Relaxed point defects in CdMg4Te5 (I-4)

Each is one defect in a periodic cell, named by the atoms that it adds and removes. Nearby atoms may have rearranged, and its site needn't be the most stable one. Unless it was free, the lattice is the bulk crystal's, which may come from another functional.

Mg in place of one Te atom (Cd5Mg21Te24, charge +1, atomic moments summing to 0.3 μB), relaxed in r2SCAN:
50
Lattice="0 10.2493 0 -10.2493 0 0 -5.1246 5.1246 16.2064" pbc="T T T"
Cd -8.919 0.714 0.189
Te -4.206 2.995 1.49
Te -10.24 5.09 1.521
Te -6.13 7.233 1.524
Te -2.01 9.215 1.63
Mg -10.079 10.309 2.923
Mg -9.231 3.116 3.14
Cd -5.13 5.101 3.147
Mg -3.243 11.221 3.134
Mg -1.148 7.036 3.155
Mg -7.105 9.136 3.235
Te -11.323 2.004 4.731
Te -7.227 4.058 4.793
Te -9.286 8.174 4.76
Te -3.096 6.097 4.871
Te -5.188 10.252 4.851
Mg -6.172 2.068 6.47
Mg -12.307 4.103 6.513
Mg -8.169 6.094 6.483
Mg -4.108 8.183 6.452
Cd -10.26 10.252 6.59
Te -4.087 3.028 8.051
Te -10.236 5.128 8.062
Te -6.171 7.213 8.052
Te -12.345 9.181 8.123
Te -8.167 11.307 8.127
Mg -9.201 3.116 9.74
Cd -5.079 5.143 9.72
Mg -3.08 11.267 9.74
Mg -11.225 7.166 9.752
Mg -7.142 9.247 9.753
Te -9.14 8.148 11.345
Te -11.278 12.351 11.283
Te -7.152 4.104 11.355
Te -13.274 6.196 11.366
Te -5.129 10.319 11.369
Cd -10.183 10.289 12.903
Mg -8.037 6.161 13.025
Mg -4.141 8.238 12.958
Mg -6.038 12.414 13.039
Mg -12.29 14.346 12.969
Te -10.174 5.119 14.518
Te -12.316 9.307 14.517
Te -8.109 11.295 14.584
Te -5.997 7.107 14.702
Te -14.303 13.531 14.706
Mg -11.375 7.153 15.991
Mg -7.192 9.15 16.12
Mg -13.332 11.358 16.099
Mg -9.176 13.34 16.113
